Relaxed structures from a DFT study of these cases:
- a 2-atom Ag cluster on bare monoclinic HfO2(-111)
- a single Ag adatom on bare monoclinic HfO2(-111)
- a 3-atom Ag cluster on bare monoclinic HfO2(-111)
- a 4-atom Ag cluster on bare monoclinic HfO2(-111)
- a 5-atom Ag cluster on bare monoclinic HfO2(-111)
- a 6-atom Ag cluster on bare monoclinic HfO2(-111)

They can include metastable forms and reference structures, such as a clean host or a free molecule. Learned potentials proposed many of the starting structures, and made any amorphous part.

A slab (Ag5Hf36O72, net moment 1 μB), relaxed in r2SCAN+rVV10 with the first 36 atoms held:
113
Lattice="11.8704 0 0 -4.9449 11.0328 0 0 0 27.3" pbc="T T F"
O 7.924 3.174 2
O 2.319 6.852 2
O -3.286 10.529 2
O 10.59 0.416 2.448
O 4.985 4.093 2.448
O -0.62 7.771 2.448
O 4.385 0.5 2.553
O -1.22 4.177 2.553
O 5.045 7.855 2.553
O 8.164 0.628 2.949
Hf 9.442 2.306 2.904
O 2.559 4.306 2.949
Hf 3.837 5.984 2.904
O -3.046 7.983 2.949
Hf -1.768 9.662 2.904
O 1.771 1.988 3.136
O 8.036 5.665 3.136
O 2.431 9.343 3.136
Hf 3.79 2.556 3.16
Hf -1.815 6.234 3.16
Hf 4.451 9.911 3.16
Hf 6.25 0.095 3.445
Hf 0.579 0.316 3.425
Hf 0.645 3.772 3.445
Hf 6.844 3.994 3.425
Hf 6.91 7.45 3.445
Hf 1.239 7.671 3.425
O 5.826 2.098 3.943
O 0.221 5.776 3.943
O 6.486 9.454 3.943
O -0.571 2.208 4.154
O 5.695 5.886 4.154
O 0.09 9.564 4.154
O 8.513 3.06 4.492
O 2.908 6.738 4.492
O -2.697 10.416 4.492
O 3.74 2.892 5.133
O -1.867 6.587 5.133
O 4.397 10.262 5.129
O 6.641 0.183 5.499
O 1.035 3.857 5.497
O 7.298 7.528 5.5
O 0.226 0.268 5.734
O 6.496 3.941 5.733
O 0.886 7.622 5.734
Hf 5.487 2.018 6.034
Hf -0.125 5.707 6.031
Hf 6.145 9.386 6.053
O 4.211 0.43 6.201
O -1.398 4.111 6.166
O 4.874 7.778 6.19
Hf -0.287 2.244 6.274
Hf 5.976 5.923 6.267
Hf 0.38 9.608 6.281
Hf 8.542 3.534 6.483
Hf 2.931 7.219 6.494
Hf -2.678 10.873 6.505
O 9.65 1.682 6.602
O 4.032 5.352 6.563
O -1.555 9.031 6.584
Hf 2.771 3.764 6.734
Hf 8.386 0.067 6.759
Hf -2.842 7.456 6.752
O 1.771 1.835 7.049
O 8.031 5.521 7.046
O 2.417 9.197 7.051
O 7.224 1.921 7.287
O 1.609 5.602 7.28
O -3.979 9.277 7.268
O 4.522 2.893 7.642
O -1.102 6.55 7.647
O 5.125 10.199 7.638
O -0.219 2.829 8.259
O 5.997 6.363 8.285
O 0.419 10.118 8.289
O 8.829 3.601 8.607
O 3.24 7.234 8.606
O -2.366 10.929 8.647
O 2.436 3.688 8.826
O -3.193 7.375 8.849
O 8.051 0.011 8.875
O 0.155 0.159 9.3
Hf 1.44 1.771 9.271
Hf 7.606 2.02 9.333
Hf 7.706 5.448 9.276
Hf 2.003 5.684 9.331
Hf 2.061 9.153 9.35
Hf -3.599 9.385 9.406
Hf 4.471 3.236 9.611
O 6.494 3.808 9.634
Hf -1.13 6.915 9.612
O 0.888 7.471 9.596
O 6.332 8.812 9.739
Hf 5.121 10.576 9.668
Hf -1.199 3.506 9.838
Hf 5.036 7.163 9.837
O 5.703 1.493 9.854
O 0.112 5.159 9.899
Hf -0.527 10.839 9.891
O -1.632 8.917 10.142
O 9.479 1.677 10.21
O 3.87 5.292 10.23
O 3.27 1.712 10.309
O -2.344 5.365 10.317
O 3.912 8.991 10.335
O 0.318 2.565 10.765
O 6.595 6.259 10.766
O 0.999 9.965 10.785
Ag -0.232 0.775 11.999
Ag -3.572 9.655 12.439
Ag 7.107 7.154 12.621
Ag 5.619 9.582 12.89
Ag 7.243 8.425 14.846

A slab (Ag5Hf36O72, net moment 1 μB), relaxed in r2SCAN+rVV10 with the first 36 atoms held:
113
Lattice="11.8704 0 0 -4.9449 11.0328 0 0 0 27.3" pbc="T T F"
O 7.924 3.174 2
O 2.319 6.852 2
O -3.286 10.529 2
O 10.59 0.416 2.448
O 4.985 4.093 2.448
O -0.62 7.771 2.448
O 4.385 0.5 2.553
O -1.22 4.177 2.553
O 5.045 7.855 2.553
O 8.164 0.628 2.949
Hf 9.442 2.306 2.904
O 2.559 4.306 2.949
Hf 3.837 5.984 2.904
O -3.046 7.983 2.949
Hf -1.768 9.662 2.904
O 1.771 1.988 3.136
O 8.036 5.665 3.136
O 2.431 9.343 3.136
Hf 3.79 2.556 3.16
Hf -1.815 6.234 3.16
Hf 4.451 9.911 3.16
Hf 6.25 0.095 3.445
Hf 0.579 0.316 3.425
Hf 0.645 3.772 3.445
Hf 6.844 3.994 3.425
Hf 6.91 7.45 3.445
Hf 1.239 7.671 3.425
O 5.826 2.098 3.943
O 0.221 5.776 3.943
O 6.486 9.454 3.943
O -0.571 2.208 4.154
O 5.695 5.886 4.154
O 0.09 9.564 4.154
O 8.513 3.06 4.492
O 2.908 6.738 4.492
O -2.697 10.416 4.492
O 3.732 2.901 5.14
O -1.867 6.572 5.12
O 4.4 10.249 5.129
O 6.637 0.184 5.497
O 1.039 3.848 5.506
O 7.292 7.541 5.494
O 0.234 0.268 5.728
O 6.49 3.943 5.737
O 0.886 7.618 5.738
Hf 5.474 2.033 6.042
Hf -0.105 5.695 6.035
Hf 6.145 9.379 6.031
O 4.21 0.428 6.177
O -1.382 4.101 6.203
O 4.87 7.791 6.203
Hf -0.282 2.239 6.274
Hf 5.974 5.926 6.29
Hf 0.375 9.6 6.271
Hf 8.539 3.536 6.485
Hf 2.931 7.204 6.5
Hf -2.667 10.899 6.497
O 9.637 1.674 6.555
O 4.045 5.352 6.582
O -1.561 9.031 6.593
Hf 8.373 0.09 6.728
Hf -2.84 7.441 6.717
Hf 2.78 3.757 6.784
O 8.03 5.516 7.031
O 2.427 9.196 7.027
O 1.759 1.836 7.072
O 7.221 1.925 7.277
O 1.634 5.595 7.28
O -3.989 9.285 7.277
O -1.139 6.54 7.596
O 5.191 10.261 7.64
O 4.506 2.857 7.671
O -0.295 2.639 8.3
O 6.042 6.44 8.287
O 0.431 10.137 8.275
O 8.825 3.573 8.604
O 3.225 7.3 8.647
O -2.373 10.92 8.618
O 8.037 0.007 8.816
O -3.17 7.362 8.818
O 2.395 3.662 8.877
Hf 1.425 1.777 9.343
Hf 7.602 1.994 9.329
Hf 7.688 5.454 9.284
Hf 2.114 9.133 9.278
Hf -3.593 9.363 9.328
Hf 2.021 5.706 9.382
O 0.806 7.498 9.364
O 6.508 3.78 9.63
Hf -1.164 6.893 9.557
Hf 5.146 10.608 9.606
O 0.245 0.125 9.698
Hf 4.47 3.204 9.685
O 0.041 5.138 9.663
Hf -1.225 3.484 9.837
O 6.373 8.839 9.831
O 5.724 1.43 9.894
O 4.036 5.25 9.908
Hf 5.065 7.193 9.905
Hf -0.517 10.792 9.878
O 9.468 1.614 10.225
O -1.732 8.951 10.218
O 3.253 1.609 10.348
O -2.349 5.346 10.315
O 3.956 9.103 10.294
O 0.343 2.684 10.81
O 6.662 6.29 10.784
O 0.973 9.801 10.792
Ag 1.481 7.491 11.866
Ag 1.269 4.505 12.008
Ag 5.849 4.718 12.212
Ag 3.484 5.938 12.486
Ag 3.722 3.208 12.662

A slab (Ag5Hf36O72, net moment 1 μB), relaxed in r2SCAN+rVV10 with the first 36 atoms held:
113
Lattice="11.8704 0 0 -4.9449 11.0328 0 0 0 27.3" pbc="T T F"
O 7.924 3.174 2
O 2.319 6.852 2
O -3.286 10.529 2
O 10.59 0.416 2.448
O 4.985 4.093 2.448
O -0.62 7.771 2.448
O 4.385 0.5 2.553
O -1.22 4.177 2.553
O 5.045 7.855 2.553
O 8.164 0.628 2.949
Hf 9.442 2.306 2.904
O 2.559 4.306 2.949
Hf 3.837 5.984 2.904
O -3.046 7.983 2.949
Hf -1.768 9.662 2.904
O 1.771 1.988 3.136
O 8.036 5.665 3.136
O 2.431 9.343 3.136
Hf 3.79 2.556 3.16
Hf -1.815 6.234 3.16
Hf 4.451 9.911 3.16
Hf 6.25 0.095 3.445
Hf 0.579 0.316 3.425
Hf 0.645 3.772 3.445
Hf 6.844 3.994 3.425
Hf 6.91 7.45 3.445
Hf 1.239 7.671 3.425
O 5.826 2.098 3.943
O 0.221 5.776 3.943
O 6.486 9.454 3.943
O -0.571 2.208 4.154
O 5.695 5.886 4.154
O 0.09 9.564 4.154
O 8.513 3.06 4.492
O 2.908 6.738 4.492
O -2.697 10.416 4.492
O 3.74 2.896 5.129
O -1.873 6.58 5.14
O 4.399 10.251 5.12
O 6.632 0.185 5.494
O 1.032 3.862 5.496
O 7.306 7.525 5.505
O 0.226 0.262 5.738
O 6.499 3.946 5.729
O 0.885 7.621 5.738
Hf 5.485 2.024 6.031
Hf -0.133 5.711 6.042
Hf 6.161 9.372 6.036
O 4.21 0.435 6.198
O -1.394 4.105 6.175
O 4.883 7.779 6.2
Hf -0.286 2.244 6.271
Hf 5.984 5.917 6.274
Hf 0.369 9.604 6.288
Hf 8.543 3.544 6.497
Hf 2.934 7.214 6.485
Hf -2.676 10.879 6.499
O 9.65 1.675 6.592
O 4.033 5.353 6.556
O -1.56 9.03 6.585
Hf 8.37 0.085 6.716
Hf 2.769 3.768 6.727
Hf -2.826 7.436 6.784
O 1.767 1.84 7.027
O 2.424 9.193 7.034
O 8.025 5.514 7.074
O 7.222 1.931 7.275
O 1.614 5.602 7.277
O -3.97 9.272 7.28
O 4.532 2.908 7.638
O 5.125 10.212 7.597
O -1.099 6.536 7.672
O -0.223 2.79 8.273
O 5.974 6.326 8.299
O 0.436 10.124 8.286
O 8.842 3.563 8.618
O 3.22 7.25 8.605
O -2.377 10.978 8.646
O 8.041 0.008 8.818
O 2.433 3.685 8.814
O -3.207 7.345 8.881
Hf 1.456 1.778 9.271
Hf 7.619 2.009 9.327
Hf 7.69 5.459 9.347
Hf 1.995 5.671 9.328
Hf 2.084 9.133 9.284
O 0.146 0.145 9.351
Hf -3.58 9.387 9.388
Hf 4.487 3.255 9.604
O 0.899 7.46 9.621
Hf 5.103 10.573 9.557
O 6.511 3.805 9.69
Hf -1.134 6.885 9.687
O 6.31 8.82 9.678
O 5.716 1.488 9.835
Hf 5.038 7.162 9.837
Hf -1.177 3.436 9.877
O 0.121 5.106 9.898
O -1.566 8.934 9.906
Hf -0.539 10.872 9.9
O 9.479 1.594 10.22
O 3.865 5.293 10.223
O 3.298 1.748 10.292
O -2.352 5.286 10.347
O 3.916 9.025 10.314
O 0.315 2.442 10.793
O 6.605 6.36 10.811
O 1.054 9.965 10.783
Ag 0.826 0.183 11.854
Ag 7.509 8.201 12.013
Ag 0.223 8.396 12.22
Ag -2.148 9.623 12.475
Ag -1.921 6.896 12.646

A slab (Ag5Hf36O72, net moment 1 μB), relaxed in r2SCAN+rVV10 with the first 36 atoms held:
113
Lattice="11.8704 0 0 -4.9449 11.0328 0 0 0 27.3" pbc="T T F"
O 7.924 3.174 2
O 2.319 6.852 2
O -3.286 10.529 2
O 10.59 0.416 2.448
O 4.985 4.093 2.448
O -0.62 7.771 2.448
O 4.385 0.5 2.553
O -1.22 4.177 2.553
O 5.045 7.855 2.553
O 8.164 0.628 2.949
Hf 9.442 2.306 2.904
O 2.559 4.306 2.949
Hf 3.837 5.984 2.904
O -3.046 7.983 2.949
Hf -1.768 9.662 2.904
O 1.771 1.988 3.136
O 8.036 5.665 3.136
O 2.431 9.343 3.136
Hf 3.79 2.556 3.16
Hf -1.815 6.234 3.16
Hf 4.451 9.911 3.16
Hf 6.25 0.095 3.445
Hf 0.579 0.316 3.425
Hf 0.645 3.772 3.445
Hf 6.844 3.994 3.425
Hf 6.91 7.45 3.445
Hf 1.239 7.671 3.425
O 5.826 2.098 3.943
O 0.221 5.776 3.943
O 6.486 9.454 3.943
O -0.571 2.208 4.154
O 5.695 5.886 4.154
O 0.09 9.564 4.154
O 8.513 3.06 4.492
O 2.908 6.738 4.492
O -2.697 10.416 4.492
O 3.732 2.909 5.141
O -1.862 6.581 5.119
O 4.403 10.258 5.125
O 6.637 0.185 5.495
O 1.044 3.849 5.506
O 7.295 7.54 5.492
O 0.235 0.271 5.73
O 6.489 3.946 5.737
O 0.885 7.616 5.741
Hf 5.47 2.037 6.042
Hf -0.099 5.693 6.038
Hf 6.146 9.379 6.029
O 4.21 0.428 6.17
O -1.386 4.104 6.179
O 4.867 7.792 6.19
Hf -0.28 2.244 6.271
Hf 5.975 5.93 6.286
Hf 0.377 9.6 6.27
Hf 8.54 3.541 6.482
Hf 2.927 7.198 6.502
Hf -2.666 10.899 6.495
O 9.644 1.677 6.567
O 4.048 5.354 6.59
O -1.555 9.027 6.599
Hf 8.374 0.095 6.722
Hf -2.837 7.438 6.716
Hf 2.777 3.767 6.792
O 8.029 5.518 7.032
O 2.431 9.196 7.022
O 1.763 1.836 7.075
O 7.221 1.929 7.271
O 1.634 5.594 7.292
O -3.986 9.285 7.271
O -1.145 6.51 7.606
O 5.186 10.252 7.633
O 4.502 2.854 7.677
O -0.269 2.708 8.283
O 6.052 6.477 8.277
O 0.446 10.163 8.267
O 8.837 3.578 8.599
O 3.237 7.305 8.644
O -2.358 10.918 8.611
O 8.04 0.016 8.807
O -3.163 7.37 8.816
O 2.401 3.679 8.89
Hf 1.44 1.778 9.322
Hf 7.604 2.002 9.321
Hf 7.694 5.462 9.278
O 0.808 7.508 9.315
Hf 2.122 9.134 9.254
Hf -3.587 9.364 9.32
Hf 2.03 5.721 9.424
O 0.245 0.136 9.628
O 6.508 3.792 9.586
Hf -1.15 6.905 9.56
Hf 5.151 10.623 9.593
Hf 4.477 3.214 9.69
Hf -1.224 3.493 9.831
O 0.066 5.161 9.772
O 5.736 1.438 9.906
O 4.063 5.26 9.9
Hf 5.07 7.208 9.889
O 6.388 8.858 9.858
Hf -0.513 10.802 9.87
O 9.476 1.625 10.214
O -1.722 8.956 10.218
O 3.26 1.607 10.332
O -2.349 5.352 10.303
O 3.967 9.118 10.277
O 0.317 2.624 10.795
O 6.662 6.297 10.777
O 0.987 9.814 10.787
Ag 1.675 7.765 11.852
Ag 1.362 4.209 12.026
Ag 5.858 4.787 12.244
Ag 3.372 5.887 12.393
Ag 3.832 3.2 12.743

A slab (Ag5Hf36O72, net moment 1 μB), relaxed in r2SCAN+rVV10 with the first 36 atoms held:
113
Lattice="11.8704 0 0 -4.9449 11.0328 0 0 0 27.3" pbc="T T F"
O 7.924 3.174 2
O 2.319 6.852 2
O -3.286 10.529 2
O 10.59 0.416 2.448
O 4.985 4.093 2.448
O -0.62 7.771 2.448
O 4.385 0.5 2.553
O -1.22 4.177 2.553
O 5.045 7.855 2.553
O 8.164 0.628 2.949
Hf 9.442 2.306 2.904
O 2.559 4.306 2.949
Hf 3.837 5.984 2.904
O -3.046 7.983 2.949
Hf -1.768 9.662 2.904
O 1.771 1.988 3.136
O 8.036 5.665 3.136
O 2.431 9.343 3.136
Hf 3.79 2.556 3.16
Hf -1.815 6.234 3.16
Hf 4.451 9.911 3.16
Hf 6.25 0.095 3.445
Hf 0.579 0.316 3.425
Hf 0.645 3.772 3.445
Hf 6.844 3.994 3.425
Hf 6.91 7.45 3.445
Hf 1.239 7.671 3.425
O 5.826 2.098 3.943
O 0.221 5.776 3.943
O 6.486 9.454 3.943
O -0.571 2.208 4.154
O 5.695 5.886 4.154
O 0.09 9.564 4.154
O 8.513 3.06 4.492
O 2.908 6.738 4.492
O -2.697 10.416 4.492
O 3.735 2.885 5.132
O -1.869 6.582 5.129
O 4.396 10.254 5.13
O 6.637 0.183 5.499
O 1.034 3.851 5.496
O 7.297 7.535 5.501
O 0.23 0.265 5.734
O 6.493 3.939 5.732
O 0.887 7.622 5.736
Hf 5.485 2.018 6.032
Hf -0.118 5.702 6.022
Hf 6.148 9.384 6.048
O 4.21 0.431 6.205
O -1.391 4.109 6.177
O 4.88 7.781 6.205
Hf -0.287 2.237 6.272
Hf 5.975 5.915 6.271
Hf 0.378 9.605 6.285
Hf 8.541 3.541 6.484
Hf 2.933 7.219 6.495
Hf -2.676 10.879 6.511
O 9.645 1.681 6.588
O 4.03 5.344 6.558
O -1.559 9.027 6.587
Hf 2.768 3.754 6.737
Hf -2.845 7.45 6.747
Hf 8.382 0.071 6.755
O 8.028 5.521 7.04
O 2.424 9.195 7.049
O 1.764 1.826 7.062
O 7.222 1.919 7.283
O 1.615 5.599 7.272
O -3.98 9.282 7.287
O 4.523 2.894 7.643
O -1.101 6.539 7.628
O 5.157 10.242 7.632
O -0.235 2.764 8.271
O 5.982 6.323 8.29
O 0.425 10.12 8.285
O 8.82 3.596 8.601
O 3.245 7.231 8.603
O -2.39 10.93 8.665
O 2.426 3.684 8.826
O -3.201 7.354 8.838
O 8.056 0.01 8.87
Hf 1.418 1.768 9.33
Hf 7.596 2.024 9.324
Hf 7.698 5.45 9.302
Hf 2.017 5.679 9.32
Hf 2.039 9.152 9.349
Hf -3.592 9.358 9.401
O 0.186 0.117 9.53
Hf 4.466 3.247 9.61
O 6.493 3.806 9.65
Hf -1.114 6.877 9.582
O 0.904 7.455 9.61
Hf 5.118 10.559 9.65
O 6.305 8.797 9.662
O 5.699 1.496 9.849
Hf -1.205 3.509 9.83
Hf 5.044 7.139 9.848
O 0.122 5.135 9.854
Hf -0.529 10.873 9.898
O -1.553 8.873 10.008
O 9.461 1.689 10.214
O 3.873 5.28 10.232
O 3.268 1.735 10.306
O -2.332 5.351 10.313
O 3.896 8.983 10.347
O 0.271 2.556 10.792
O 6.618 6.289 10.782
O 0.997 9.973 10.788
Ag 10.879 1.098 12.18
Ag 7.367 7.899 12.177
Ag -2.274 9.514 12.166
Ag 4.988 9.645 12.551
Ag -4.435 10.307 13.341

A slab (Ag5Hf36O72, net moment 1 μB), relaxed in r2SCAN+rVV10 with the first 36 atoms held:
113
Lattice="11.8704 0 0 -4.9449 11.0328 0 0 0 27.3" pbc="T T F"
O 7.924 3.174 2
O 2.319 6.852 2
O -3.286 10.529 2
O 10.59 0.416 2.448
O 4.985 4.093 2.448
O -0.62 7.771 2.448
O 4.385 0.5 2.553
O -1.22 4.177 2.553
O 5.045 7.855 2.553
O 8.164 0.628 2.949
Hf 9.442 2.306 2.904
O 2.559 4.306 2.949
Hf 3.837 5.984 2.904
O -3.046 7.983 2.949
Hf -1.768 9.662 2.904
O 1.771 1.988 3.136
O 8.036 5.665 3.136
O 2.431 9.343 3.136
Hf 3.79 2.556 3.16
Hf -1.815 6.234 3.16
Hf 4.451 9.911 3.16
Hf 6.25 0.095 3.445
Hf 0.579 0.316 3.425
Hf 0.645 3.772 3.445
Hf 6.844 3.994 3.425
Hf 6.91 7.45 3.445
Hf 1.239 7.671 3.425
O 5.826 2.098 3.943
O 0.221 5.776 3.943
O 6.486 9.454 3.943
O -0.571 2.208 4.154
O 5.695 5.886 4.154
O 0.09 9.564 4.154
O 8.513 3.06 4.492
O 2.908 6.738 4.492
O -2.697 10.416 4.492
O 3.735 2.899 5.131
O -1.87 6.564 5.132
O 4.398 10.261 5.129
O 6.637 0.18 5.501
O 1.032 3.859 5.499
O 7.3 7.529 5.496
O 0.228 0.267 5.736
O 6.495 3.944 5.733
O 0.888 7.617 5.733
Hf 5.487 2.029 6.048
Hf -0.121 5.696 6.033
Hf 6.147 9.38 6.023
O 4.219 0.426 6.205
O -1.397 4.109 6.201
O 4.874 7.787 6.176
Hf -0.283 2.25 6.281
Hf 5.978 5.915 6.273
Hf 0.369 9.594 6.273
Hf 8.534 3.525 6.51
Hf 2.936 7.22 6.484
Hf -2.671 10.895 6.496
O 9.653 1.673 6.589
O 4.039 5.36 6.587
O -1.575 9.021 6.558
Hf 8.366 0.094 6.745
Hf -2.837 7.43 6.738
Hf 2.779 3.751 6.755
O 2.424 9.2 7.04
O 1.762 1.839 7.055
O 8.029 5.503 7.062
O 7.229 1.927 7.285
O 1.616 5.597 7.282
O -3.991 9.275 7.273
O 4.498 2.891 7.632
O -1.084 6.568 7.644
O 5.166 10.218 7.628
O -0.233 2.778 8.279
O 6.03 6.444 8.271
O 0.378 10.005 8.292
O 3.216 7.274 8.6
O -2.358 10.905 8.604
O 8.819 3.569 8.664
O 8.015 0.003 8.839
O -3.178 7.361 8.829
O 2.452 3.691 8.869
Hf 1.385 1.797 9.342
Hf 7.679 5.447 9.335
Hf 1.99 5.704 9.324
Hf 2.094 9.131 9.302
Hf -3.587 9.355 9.322
Hf 7.614 2.003 9.398
O 6.451 3.794 9.531
O 0.242 0.104 9.597
Hf -1.14 6.923 9.613
O 0.886 7.485 9.643
Hf 5.154 10.558 9.583
O 5.647 1.443 9.663
Hf 4.458 3.203 9.653
Hf 5.062 7.189 9.833
Hf -1.183 3.515 9.886
O 0.096 5.176 9.852
O 6.389 8.818 9.859
Hf -0.559 10.817 9.858
O 9.653 1.525 10.031
O 3.854 5.371 10.218
O -1.73 8.954 10.234
O 3.234 1.631 10.332
O -2.337 5.403 10.308
O 3.936 9.03 10.311
O 0.335 2.616 10.782
O 6.535 6.235 10.79
O 1.019 9.964 10.78
Ag 6.599 0.552 12.232
Ag 8.9 2.082 12.187
Ag 5.2 4.775 12.193
Ag 4.312 2.256 12.592
Ag 6.766 2.994 13.321

A slab (Ag5Hf36O72, net moment 1 μB), relaxed in r2SCAN+rVV10 with the first 36 atoms held:
113
Lattice="11.8704 0 0 -4.9449 11.0328 0 0 0 27.3" pbc="T T F"
O 7.924 3.174 2
O 2.319 6.852 2
O -3.286 10.529 2
O 10.59 0.416 2.448
O 4.985 4.093 2.448
O -0.62 7.771 2.448
O 4.385 0.5 2.553
O -1.22 4.177 2.553
O 5.045 7.855 2.553
O 8.164 0.628 2.949
Hf 9.442 2.306 2.904
O 2.559 4.306 2.949
Hf 3.837 5.984 2.904
O -3.046 7.983 2.949
Hf -1.768 9.662 2.904
O 1.771 1.988 3.136
O 8.036 5.665 3.136
O 2.431 9.343 3.136
Hf 3.79 2.556 3.16
Hf -1.815 6.234 3.16
Hf 4.451 9.911 3.16
Hf 6.25 0.095 3.445
Hf 0.579 0.316 3.425
Hf 0.645 3.772 3.445
Hf 6.844 3.994 3.425
Hf 6.91 7.45 3.445
Hf 1.239 7.671 3.425
O 5.826 2.098 3.943
O 0.221 5.776 3.943
O 6.486 9.454 3.943
O -0.571 2.208 4.154
O 5.695 5.886 4.154
O 0.09 9.564 4.154
O 8.513 3.06 4.492
O 2.908 6.738 4.492
O -2.697 10.416 4.492
O 3.741 2.896 5.129
O -1.866 6.592 5.13
O 4.398 10.267 5.127
O 6.641 0.184 5.498
O 1.036 3.859 5.495
O 7.298 7.529 5.497
O 0.227 0.27 5.736
O 6.496 3.942 5.734
O 0.886 7.624 5.735
Hf 5.489 2.017 6.032
Hf -0.124 5.708 6.029
Hf 6.146 9.386 6.052
O 4.211 0.433 6.19
O -1.398 4.113 6.155
O 4.873 7.781 6.178
Hf -0.286 2.243 6.273
Hf 5.977 5.923 6.264
Hf 0.382 9.608 6.279
Hf 8.543 3.539 6.482
Hf 2.933 7.224 6.492
Hf -2.678 10.878 6.504
O 9.654 1.681 6.608
O 4.036 5.351 6.568
O -1.551 9.031 6.593
Hf 2.772 3.766 6.731
Hf -2.842 7.46 6.748
Hf 8.388 0.068 6.756
O 1.772 1.836 7.046
O 8.034 5.523 7.043
O 2.419 9.198 7.049
O 7.228 1.921 7.283
O 1.614 5.603 7.275
O -3.975 9.277 7.262
O 4.52 2.883 7.642
O -1.102 6.545 7.647
O 5.125 10.191 7.639
O -0.211 2.849 8.251
O 6.008 6.387 8.274
O 0.429 10.142 8.282
O 8.837 3.608 8.604
O 3.249 7.239 8.603
O -2.36 10.934 8.646
O 2.439 3.693 8.822
O -3.188 7.384 8.845
O 8.058 0.019 8.873
O 0.16 0.167 9.28
Hf 1.447 1.775 9.267
Hf 7.612 2.025 9.326
Hf 7.716 5.453 9.268
Hf 2.01 5.687 9.323
Hf 2.07 9.159 9.348
Hf -3.592 9.39 9.402
Hf 4.476 3.242 9.607
O 6.497 3.816 9.602
Hf -1.123 6.923 9.607
O 0.895 7.479 9.568
O 6.339 8.819 9.747
Hf 5.127 10.585 9.666
Hf -1.189 3.516 9.83
Hf 5.045 7.169 9.831
O 5.715 1.503 9.876
O 0.122 5.17 9.911
Hf -0.517 10.847 9.886
O -1.621 8.921 10.137
O 9.486 1.686 10.206
O 3.878 5.296 10.224
O 3.277 1.718 10.301
O -2.337 5.373 10.31
O 3.917 8.997 10.331
O 0.323 2.566 10.758
O 6.603 6.255 10.758
O 1.004 9.961 10.781
Ag -0.242 0.778 11.982
Ag -3.546 9.682 12.391
Ag 7.153 7.175 12.584
Ag 5.651 9.564 12.85
Ag 7.313 8.454 14.797

A slab (Ag5Hf36O72, net moment 1 μB), relaxed in PBEsol with the first 36 atoms held:
113
Lattice="11.8704 0 0 -4.9449 11.0328 0 0 0 27.3" pbc="T T F"
O 7.924 3.174 2
O 2.319 6.852 2
O -3.286 10.529 2
O 10.59 0.416 2.448
O 4.985 4.093 2.448
O -0.62 7.771 2.448
O 4.385 0.5 2.553
O -1.22 4.177 2.553
O 5.045 7.855 2.553
O 8.164 0.628 2.949
Hf 9.442 2.306 2.904
O 2.559 4.306 2.949
Hf 3.837 5.984 2.904
O -3.046 7.983 2.949
Hf -1.768 9.662 2.904
O 1.771 1.988 3.136
O 8.036 5.665 3.136
O 2.431 9.343 3.136
Hf 3.79 2.556 3.16
Hf -1.815 6.234 3.16
Hf 4.451 9.911 3.16
Hf 6.25 0.095 3.445
Hf 0.579 0.316 3.425
Hf 0.645 3.772 3.445
Hf 6.844 3.994 3.425
Hf 6.91 7.45 3.445
Hf 1.239 7.671 3.425
O 5.826 2.098 3.943
O 0.221 5.776 3.943
O 6.486 9.454 3.943
O -0.571 2.208 4.154
O 5.695 5.886 4.154
O 0.09 9.564 4.154
O 8.513 3.06 4.492
O 2.908 6.738 4.492
O -2.697 10.416 4.492
O 3.738 2.893 5.128
O -1.875 6.576 5.14
O 4.398 10.249 5.118
O 6.63 0.186 5.492
O 1.028 3.862 5.495
O 7.304 7.525 5.504
O 0.226 0.26 5.733
O 6.5 3.946 5.724
O 0.886 7.62 5.734
Hf 5.481 2.019 6.024
Hf -0.138 5.708 6.038
Hf 6.16 9.366 6.03
O 4.206 0.433 6.197
O -1.398 4.102 6.174
O 4.878 7.777 6.194
Hf -0.283 2.245 6.268
Hf 5.986 5.92 6.271
Hf 0.37 9.607 6.286
Hf 8.538 3.541 6.496
Hf 2.928 7.21 6.484
Hf -2.683 10.874 6.5
O 9.651 1.675 6.592
O 4.034 5.353 6.559
O -1.558 9.03 6.581
Hf 8.371 0.086 6.716
Hf 2.768 3.768 6.729
Hf -2.825 7.44 6.79
O 1.763 1.838 7.026
O 2.42 9.192 7.034
O 8.02 5.512 7.076
O 7.222 1.928 7.271
O 1.615 5.597 7.275
O -3.97 9.268 7.277
O 4.529 2.906 7.63
O 5.119 10.205 7.59
O -1.1 6.536 7.669
O -0.22 2.797 8.269
O 5.976 6.343 8.293
O 0.437 10.128 8.283
O 8.841 3.563 8.617
O 3.215 7.25 8.604
O -2.377 10.977 8.643
O 8.038 0.007 8.812
O 2.431 3.68 8.814
O -3.208 7.346 8.878
O 0.14 0.14 9.323
Hf 1.456 1.769 9.267
Hf 7.619 2.009 9.319
Hf 7.692 5.457 9.337
Hf 1.997 5.668 9.325
Hf 2.083 9.124 9.276
Hf -3.577 9.389 9.397
Hf 5.098 10.573 9.547
Hf 4.487 3.252 9.593
O 0.898 7.453 9.622
O 6.507 3.806 9.671
Hf -1.137 6.881 9.688
O 6.31 8.824 9.693
O 5.719 1.492 9.847
Hf 5.039 7.162 9.833
Hf -1.177 3.433 9.869
O 0.124 5.103 9.91
O -1.559 8.932 9.888
Hf -0.542 10.871 9.896
O 9.477 1.591 10.21
O 3.867 5.289 10.211
O 3.303 1.743 10.281
O -2.349 5.282 10.334
O 3.916 9.024 10.298
O 0.306 2.426 10.787
O 6.602 6.35 10.805
O 1.058 9.965 10.779
Ag 0.826 0.199 11.81
Ag 7.539 8.158 11.979
Ag 0.201 8.462 12.2
Ag -2.176 9.639 12.438
Ag -1.902 6.943 12.673
